Relaxed structures from a DFT study of the (203)[010] symmetric tilt grain boundary in C11b WSi2

They can include metastable forms and reference structures, such as a clean host or a free molecule. Learned potentials proposed many of the starting structures, and made any amorphous part.

One form of the boundary (88 Si and 44 W atoms), relaxed in r2SCAN:
132
Lattice="3.2116 0 0 0 18.3418 0 0 0 30.6399" pbc="T T T"
W 0.803 3.59 0.332
Si 0.803 9.708 0.331
Si 0.803 15.839 0.348
Si 2.409 1.644 1.011
W 2.409 7.759 1.024
Si 2.409 13.88 1.022
Si 0.803 5.823 1.703
W 0.803 11.944 1.711
Si 0.803 18.029 1.702
Si 2.409 3.846 2.358
Si 2.409 9.998 2.374
W 2.409 16.09 2.42
W 0.803 1.905 3.047
Si 0.803 8.031 3.055
Si 0.803 14.16 3.098
W 2.409 6.089 3.748
Si 2.409 12.207 3.77
Si 2.409 18.331 3.802
Si 0.803 4.146 4.391
W 0.803 10.265 4.39
Si 0.803 16.398 4.458
Si 2.409 2.184 5.108
Si 2.409 8.308 5.129
W 2.409 14.46 5.171
Si 0.803 6.43 5.792
W 0.803 0.28 5.861
Si 0.803 12.471 5.859
W 2.409 4.41 6.366
Si 2.409 10.535 6.404
Si 2.409 16.713 6.449
Si 0.803 2.592 7.102
W 0.803 8.714 7.081
Si 0.803 14.569 7.232
Si 0.803 11.317 8.136
W 0.803 5.719 8.225
Si 0.803 17.63 8.202
W 2.409 1.313 8.736
Si 2.409 7.547 8.765
Si 2.409 13.668 8.952
Si 0.803 3.395 9.483
Si 0.803 9.445 9.577
W 0.803 15.538 9.601
Si 2.409 17.478 10.144
Si 2.409 5.314 10.168
W 2.409 11.445 10.221
Si 0.803 1.115 10.798
W 0.803 7.237 10.937
Si 0.803 13.34 10.924
W 2.409 3.038 11.503
Si 2.409 9.171 11.566
Si 2.409 15.283 11.571
Si 0.803 4.989 12.238
Si 0.803 11.12 12.245
W 0.803 17.242 12.224
Si 2.409 0.832 12.895
Si 2.409 6.956 12.932
W 2.409 13.06 12.95
Si 0.803 2.791 13.58
W 0.803 8.898 13.633
Si 0.803 15.008 13.616
W 2.409 4.718 14.295
Si 2.409 10.834 14.304
Si 2.409 16.98 14.265
W 0.803 0.574 14.961
Si 0.803 6.661 14.987
Si 0.803 12.804 14.969
Si 2.409 2.503 15.668
Si 2.409 8.634 15.651
W 2.409 14.752 15.652
Si 0.803 4.461 16.342
W 0.803 10.583 16.344
Si 0.803 16.698 16.331
Si 2.409 0.313 17.022
W 2.409 6.398 17.031
Si 2.409 12.518 17.023
W 0.803 2.252 17.74
Si 0.803 8.344 17.694
Si 0.803 14.496 17.678
Si 2.409 4.182 18.418
Si 2.409 10.311 18.375
W 2.409 16.437 18.367
Si 0.803 0.011 19.122
Si 0.803 6.135 19.09
W 0.803 12.253 19.068
W 2.409 8.077 19.71
Si 2.409 14.196 19.711
Si 2.409 1.944 19.778
Si 0.803 10.034 20.449
Si 0.803 16.158 20.428
W 0.803 3.881 20.491
Si 2.409 11.912 21.112
Si 2.409 5.871 21.179
W 2.409 18.062 21.181
Si 0.803 7.807 21.724
W 0.803 13.931 21.686
Si 0.803 1.629 21.769
W 2.409 9.627 22.401
Si 2.409 15.75 22.421
Si 2.409 3.773 22.552
Si 2.409 0.712 23.522
Si 2.409 7.025 23.456
W 2.409 12.623 23.545
Si 0.803 10.795 24.085
W 0.803 17.029 24.056
Si 0.803 4.674 24.272
Si 2.409 14.946 24.803
W 2.409 2.804 24.921
Si 2.409 8.897 24.897
Si 0.803 0.864 25.464
W 0.803 6.897 25.541
Si 0.803 13.027 25.488
Si 2.409 17.227 26.118
Si 2.409 5.001 26.244
W 2.409 11.104 26.257
W 0.803 15.304 26.823
Si 0.803 3.059 26.89
Si 0.803 9.17 26.886
W 2.409 1.1 27.544
Si 2.409 7.222 27.565
Si 2.409 13.353 27.558
Si 0.803 17.51 28.215
W 0.803 5.282 28.27
Si 0.803 11.386 28.252
Si 2.409 3.333 28.936
Si 2.409 15.551 28.899
W 2.409 9.444 28.953
Si 0.803 1.362 29.585
Si 0.803 7.507 29.624
W 0.803 13.624 29.615
Si 2.409 5.538 30.289
Si 2.409 11.681 30.307
W 2.409 17.768 30.281

One form of the boundary (88 Si and 44 W atoms), relaxed in r2SCAN:
132
Lattice="3.2116 0 0 0 18.3418 0 0 0 30.7659" pbc="T T T"
Si 2.409 9.043 0.308
W 2.409 15.134 0.312
Si 2.409 2.913 0.393
Si 0.803 7.071 1.025
Si 0.803 13.197 0.985
W 0.803 0.968 1.063
W 2.409 5.134 1.733
Si 2.409 11.242 1.655
Si 2.409 17.366 1.732
W 0.803 9.299 2.338
Si 0.803 15.405 2.375
Si 0.803 3.209 2.471
W 2.409 13.461 3.017
Si 2.409 1.245 3.097
Si 2.409 7.36 3.087
Si 0.803 11.498 3.736
Si 0.803 5.42 3.826
W 0.803 17.645 3.759
Si 2.409 9.595 4.352
W 2.409 3.515 4.5
Si 2.409 15.717 4.454
Si 0.803 1.56 5.121
W 0.803 7.644 5.087
Si 0.803 13.705 5.076
W 2.409 11.774 5.717
Si 2.409 5.762 5.778
Si 2.409 17.953 5.892
W 0.803 15.998 6.471
Si 2.409 9.017 6.635
Si 0.803 3.871 6.886
Si 2.409 14.106 6.887
W 2.409 1.91 7.034
Si 0.803 10.811 7.515
Si 0.803 18.284 7.886
Si 2.409 6.275 8.07
W 0.803 8.261 8.626
W 2.409 12.432 8.594
Si 0.803 14.414 8.798
Si 0.803 2.041 9.01
W 2.409 3.984 9.456
Si 2.409 10.161 9.564
Si 2.409 16.407 9.639
Si 0.803 5.933 10.048
Si 0.803 12.12 10.423
W 0.803 18.223 10.439
Si 2.409 7.925 10.776
Si 2.409 1.78 10.972
W 2.409 14.131 10.965
Si 0.803 3.751 11.513
W 0.803 9.843 11.619
Si 0.803 16.018 11.668
W 2.409 5.689 12.185
Si 2.409 11.805 12.36
Si 2.409 17.916 12.384
Si 0.803 7.614 12.905
W 0.803 1.543 13.022
Si 0.803 13.788 13.013
Si 2.409 3.478 13.631
Si 2.409 9.578 13.642
W 2.409 15.697 13.748
Si 0.803 5.429 14.27
W 0.803 11.528 14.368
Si 0.803 17.641 14.414
Si 2.409 1.264 15.049
W 2.409 7.36 14.973
Si 2.409 13.475 15.083
W 0.803 3.208 15.695
Si 0.803 9.299 15.691
Si 0.803 15.429 15.776
Si 2.409 5.145 16.368
Si 2.409 11.271 16.408
W 2.409 17.374 16.446
Si 0.803 7.1 17.038
Si 0.803 0.976 17.115
W 0.803 13.208 17.116
W 2.409 9.042 17.721
Si 2.409 2.936 17.758
Si 2.409 15.133 17.854
W 0.803 4.881 18.4
Si 0.803 10.982 18.47
Si 0.803 17.096 18.48
W 2.409 0.697 19.142
Si 2.409 6.844 19.119
Si 2.409 12.922 19.209
Si 0.803 8.747 19.735
Si 0.803 2.625 19.837
W 0.803 14.826 19.882
Si 2.409 4.637 20.459
W 2.409 10.697 20.47
Si 2.409 16.782 20.504
W 0.803 6.567 21.1
Si 0.803 12.58 21.161
Si 0.803 0.389 21.275
W 2.409 2.344 21.854
Si 0.803 9.324 22.018
Si 0.803 4.236 22.27
Si 2.409 14.47 22.269
W 0.803 16.432 22.417
Si 2.409 7.531 22.898
Si 2.409 0.058 23.269
Si 0.803 12.067 23.453
W 0.803 5.91 23.977
W 2.409 10.081 24.009
Si 2.409 3.928 24.181
Si 2.409 16.301 24.393
W 0.803 14.358 24.839
Si 0.803 8.181 24.947
Si 0.803 1.935 25.022
Si 2.409 12.409 25.431
W 2.409 0.119 25.822
Si 2.409 6.222 25.806
Si 0.803 10.417 26.159
W 0.803 4.21 26.348
Si 0.803 16.562 26.355
Si 2.409 14.591 26.896
W 2.409 8.498 27.002
Si 2.409 2.324 27.051
W 0.803 12.652 27.568
Si 0.803 6.537 27.743
Si 0.803 0.426 27.767
Si 2.409 10.728 28.288
Si 2.409 4.554 28.396
W 2.409 16.799 28.405
Si 0.803 8.764 29.025
Si 0.803 14.864 29.014
W 0.803 2.645 29.13
Si 2.409 12.913 29.653
Si 2.409 0.701 29.797
W 2.409 6.814 29.751
W 0.803 10.982 30.356
Si 0.803 17.078 30.432
Si 0.803 4.867 30.466

One form of the boundary (88 Si and 44 W atoms), relaxed in r2SCAN:
132
Lattice="3.2116 0 0 0 18.3418 0 0 0 30.6269" pbc="T T T"
Si 0 10.956 0.333
W 0 17.052 0.264
Si 0 4.823 0.449
Si 1.606 15.109 0.951
W 1.606 2.87 1.082
Si 1.606 8.985 1.106
Si 0 13.158 1.634
Si 0 0.93 1.684
W 0 7.043 1.833
Si 1.606 17.304 2.325
W 1.606 11.2 2.381
Si 1.606 5.106 2.528
W 0 15.395 2.969
Si 0 3.147 3.13
Si 0 9.257 3.215
W 1.606 1.196 3.728
Si 1.606 13.457 3.696
Si 1.606 7.307 3.901
Si 0 11.56 4.304
Si 0 17.58 4.374
W 0 5.337 4.573
Si 1.606 15.666 5.102
Si 1.606 3.441 5.28
W 1.606 9.515 5.285
Si 0 1.542 5.627
W 0 13.806 5.631
Si 0 7.455 5.908
W 1.606 17.844 6.388
Si 0 11.374 6.553
Si 1.606 5.473 6.898
Si 0 15.954 7.246
W 0 3.566 7.3
Si 1.606 13.239 7.459
Si 0 8.904 7.6
Si 0 0.999 7.836
W 1.606 10.658 8.353
W 0 6.499 8.692
Si 1.606 17.387 8.765
Si 0 12.472 9.204
W 1.606 2.071 9.43
Si 1.606 8.308 9.49
Si 1.606 14.338 9.587
Si 0 4.117 9.89
W 0 16.18 10.263
Si 0 10.219 10.363
Si 1.606 6.01 10.679
Si 1.606 18.257 10.919
W 1.606 12.097 11.114
Si 0 1.862 11.43
W 0 7.959 11.545
Si 0 14.03 11.681
W 1.606 3.794 12.09
Si 1.606 15.988 12.282
Si 1.606 9.865 12.354
Si 0 5.717 12.815
W 0 17.948 12.9
Si 0 11.836 13.093
Si 1.606 1.568 13.534
Si 1.606 7.669 13.588
W 1.606 13.787 13.739
Si 0 3.528 14.162
W 0 9.607 14.382
Si 0 15.723 14.352
W 1.606 5.45 14.901
Si 1.606 17.697 14.951
Si 1.606 11.549 15.108
W 0 1.29 15.578
Si 0 7.385 15.647
Si 0 13.519 15.763
Si 1.606 3.233 16.264
Si 1.606 9.356 16.42
W 1.606 15.472 16.396
Si 0 5.184 16.947
Si 0 17.411 16.998
W 0 11.299 17.147
Si 1.606 1.038 17.639
W 1.606 7.142 17.695
Si 1.606 13.236 17.842
W 0 2.947 18.282
Si 0 15.195 18.443
Si 0 9.084 18.528
Si 1.606 4.884 19.009
W 1.606 17.146 19.042
Si 1.606 11.035 19.215
Si 0 6.782 19.618
Si 0 0.762 19.687
W 0 13.005 19.887
Si 1.606 2.676 20.416
W 1.606 8.827 20.598
Si 1.606 14.901 20.594
W 0 4.536 20.944
Si 0 16.8 20.941
Si 0 10.887 21.221
W 1.606 0.498 21.702
Si 0 6.968 21.867
Si 1.606 12.869 22.211
Si 0 2.388 22.56
W 0 14.776 22.613
Si 1.606 5.103 22.772
Si 0 9.438 22.914
Si 0 17.342 23.15
W 1.606 7.684 23.666
W 0 11.843 24.005
Si 1.606 0.955 24.078
Si 0 5.87 24.518
W 1.606 16.271 24.744
Si 1.606 10.034 24.804
Si 1.606 4.004 24.901
Si 0 14.225 25.204
W 0 2.162 25.577
Si 0 8.123 25.677
Si 1.606 12.332 25.993
Si 1.606 0.085 26.232
W 1.606 6.245 26.428
Si 0 16.48 26.743
W 0 10.383 26.858
Si 0 4.312 26.994
W 1.606 14.547 27.403
Si 1.606 2.354 27.596
Si 1.606 8.476 27.668
Si 0 12.624 28.129
W 0 0.393 28.214
Si 0 6.506 28.406
Si 1.606 16.774 28.847
Si 1.606 10.673 28.902
W 1.606 4.554 29.053
Si 0 14.814 29.475
Si 0 2.619 29.665
W 0 8.735 29.695
W 1.606 12.891 30.215
Si 1.606 0.645 30.265
Si 1.606 6.792 30.422

The cleaved cell (88 Si and 44 W atoms), relaxed in r2SCAN:
132
Lattice="3.2116 0 0 0 18.3418 0 0 0 43.6269" pbc="T T F"
Si 0 8.524 6.399
W 1.606 10.395 7.091
Si 0 12.345 7.623
Si 0 0.185 7.729
W 0 6.366 7.744
Si 1.606 8.205 8.317
W 1.606 2.043 8.422
Si 1.606 14.411 8.422
Si 0 4.048 8.901
Si 0 10.155 9.031
W 0 16.282 9.092
Si 1.606 5.954 9.626
Si 1.606 18.201 9.648
W 1.606 12.137 9.703
Si 0 1.813 10.355
W 0 7.951 10.419
Si 0 14.056 10.4
W 1.606 3.766 11.054
Si 1.606 9.881 11.084
Si 1.606 15.991 11.06
Si 0 5.706 11.704
Si 0 11.844 11.764
W 0 17.924 11.769
Si 1.606 1.529 12.401
Si 1.606 7.667 12.416
W 1.606 13.76 12.479
Si 0 3.496 13.065
W 0 9.617 13.137
Si 0 15.703 13.134
W 1.606 5.443 13.771
Si 1.606 11.548 13.846
Si 1.606 17.661 13.771
W 0 1.26 14.447
Si 0 7.388 14.462
Si 0 13.495 14.518
Si 1.606 3.207 15.124
Si 1.606 9.356 15.196
W 1.606 15.433 15.193
Si 0 5.169 15.793
Si 0 17.376 15.814
W 0 11.284 15.915
Si 1.606 1.005 16.481
W 1.606 7.136 16.508
Si 1.606 13.214 16.621
W 0 2.924 17.131
Si 0 15.163 17.238
Si 0 9.076 17.318
Si 1.606 4.87 17.841
W 1.606 17.113 17.862
Si 1.606 11.021 17.991
Si 0 6.774 18.432
Si 0 0.731 18.52
W 0 12.98 18.681
Si 1.606 2.654 19.253
W 1.606 8.816 19.394
Si 1.606 14.872 19.398
W 0 4.524 19.772
Si 0 16.767 19.753
Si 0 10.863 20.005
W 1.606 0.47 20.533
Si 0 6.963 20.681
Si 1.606 12.846 21.013
Si 0 2.367 21.4
W 0 14.752 21.422
Si 1.606 5.098 21.591
Si 0 9.444 21.726
Si 0 17.308 21.959
W 1.606 7.687 22.476
W 0 11.846 22.823
Si 1.606 0.926 22.909
Si 0 5.87 23.329
Si 1.606 10.039 23.618
W 1.606 16.274 23.569
Si 1.606 4 23.712
Si 0 14.228 24.024
W 0 2.156 24.391
Si 0 8.128 24.486
Si 1.606 12.339 24.813
Si 1.606 0.082 25.067
W 1.606 6.25 25.235
Si 0 16.479 25.574
W 0 10.391 25.675
Si 0 4.312 25.799
W 1.606 14.551 26.232
Si 1.606 2.35 26.411
Si 1.606 8.487 26.473
W 0 0.392 27.043
Si 0 12.634 26.957
Si 0 6.514 27.206
Si 1.606 10.69 27.72
Si 1.606 16.774 27.689
W 1.606 4.558 27.849
Si 0 14.821 28.316
Si 0 2.618 28.475
W 0 8.752 28.496
W 1.606 12.903 29.049
Si 1.606 0.644 29.105
Si 1.606 6.804 29.203
W 0 17.051 29.733
Si 0 10.981 29.787
Si 0 4.828 29.865
Si 1.606 15.113 30.435
W 1.606 2.878 30.511
Si 1.606 9.016 30.521
Si 0 13.173 31.115
Si 0 0.929 31.167
W 0 7.066 31.215
W 1.606 11.232 31.841
Si 1.606 17.311 31.813
Si 1.606 5.124 31.911
W 0 15.387 32.459
Si 0 3.144 32.558
Si 0 9.289 32.596
W 1.606 1.205 33.172
Si 1.606 13.459 33.227
Si 1.606 7.339 33.274
Si 0 11.574 33.82
W 0 5.402 33.949
Si 0 17.605 33.885
Si 1.606 3.407 34.612
W 1.606 9.559 34.584
Si 1.606 15.677 34.572
Si 0 7.64 35.239
W 0 13.792 35.19
Si 0 1.468 35.3
W 1.606 17.905 35.849
Si 1.606 5.602 36.045
Si 0 11.082 36.132
W 0 3.639 36.529
Si 0 16.058 36.481
Si 1.606 12.795 36.881
Si 1.606 1.781 37.228

The cleaved cell (88 Si and 44 W atoms), relaxed in r2SCAN:
132
Lattice="3.2116 0 0 0 18.3418 0 0 0 43.6269" pbc="T T F"
Si 1.606 5.262 6.405
Si 0 8.631 6.722
Si 0 0.994 6.867
W 0 3.486 7.017
W 1.606 10.44 7.422
Si 0 12.377 7.94
Si 1.606 17.791 7.852
W 0 6.375 7.989
Si 1.606 8.266 8.632
W 1.606 2.095 8.677
Si 1.606 14.357 8.752
Si 0 10.183 9.347
Si 0 4.128 9.364
W 0 16.259 9.388
Si 1.606 6.034 9.967
W 1.606 12.145 10.052
Si 1.606 18.251 10.137
Si 0 1.824 10.694
W 0 7.96 10.739
Si 0 14.054 10.734
W 1.606 3.77 11.359
Si 1.606 9.897 11.415
Si 1.606 15.989 11.385
Si 0 5.734 12.06
Si 0 11.86 12.106
W 0 17.943 12.094
Si 1.606 1.552 12.764
Si 1.606 7.693 12.751
W 1.606 13.789 12.815
Si 0 3.524 13.414
W 0 9.635 13.474
Si 0 15.716 13.478
W 1.606 5.46 14.103
Si 1.606 17.683 14.134
Si 1.606 11.564 14.186
W 0 1.28 14.783
Si 0 7.41 14.807
Si 0 13.515 14.861
Si 1.606 3.231 15.473
Si 1.606 9.378 15.535
W 1.606 15.458 15.526
Si 0 5.197 16.137
Si 0 17.397 16.166
W 0 11.307 16.253
Si 1.606 1.031 16.831
W 1.606 7.16 16.848
Si 1.606 13.235 16.962
W 0 2.947 17.469
Si 0 15.186 17.584
Si 0 9.099 17.661
Si 1.606 4.894 18.184
W 1.606 17.135 18.201
Si 1.606 11.044 18.336
Si 0 6.798 18.775
Si 0 0.756 18.866
W 0 13.002 19.019
Si 1.606 2.677 19.601
W 1.606 8.838 19.735
Si 1.606 14.893 19.741
W 0 4.544 20.11
Si 0 16.788 20.097
Si 0 10.887 20.351
W 1.606 0.49 20.873
Si 0 6.98 21.023
Si 1.606 12.866 21.359
Si 0 2.384 21.747
W 0 14.772 21.76
Si 1.606 5.113 21.932
Si 0 9.459 22.067
Si 0 17.324 22.302
W 1.606 7.701 22.817
W 0 11.86 23.163
Si 1.606 0.932 23.253
Si 0 5.881 23.669
W 1.606 16.288 23.912
Si 1.606 10.051 23.959
Si 1.606 4.011 24.051
Si 0 14.241 24.367
W 0 2.166 24.73
Si 0 8.14 24.827
Si 1.606 12.351 25.155
Si 1.606 0.092 25.411
W 1.606 6.26 25.575
Si 0 16.49 25.918
W 0 10.403 26.014
Si 0 4.321 26.139
W 1.606 14.561 26.576
Si 1.606 2.359 26.751
Si 1.606 8.496 26.814
Si 0 12.645 27.3
W 0 0.399 27.384
Si 0 6.523 27.548
Si 1.606 16.786 28.035
Si 1.606 10.7 28.059
W 1.606 4.565 28.186
Si 0 14.831 28.66
Si 0 2.623 28.815
W 0 8.763 28.832
Si 1.606 0.656 29.45
W 1.606 12.914 29.392
Si 1.606 6.811 29.547
Si 0 10.986 30.123
W 0 17.062 30.086
Si 0 4.837 30.204
W 1.606 2.879 30.836
Si 1.606 15.123 30.78
Si 1.606 9.019 30.863
Si 0 0.956 31.516
W 0 7.074 31.545
Si 0 13.18 31.458
W 1.606 11.241 32.176
Si 1.606 17.328 32.159
Si 1.606 5.122 32.25
W 0 15.401 32.803
Si 0 3.177 32.905
Si 0 9.277 32.935
W 1.606 1.25 33.562
Si 1.606 13.465 33.563
Si 1.606 7.326 33.654
Si 0 11.568 34.144
W 0 5.415 34.209
Si 0 17.619 34.223
Si 1.606 3.52 34.879
W 1.606 9.562 34.916
Si 1.606 15.681 34.917
W 0 13.784 35.537
Si 0 7.619 35.573
Si 0 1.474 35.665
W 1.606 17.846 36.154
Si 0 11.066 36.446
Si 0 16.033 36.824
Si 1.606 12.769 37.222
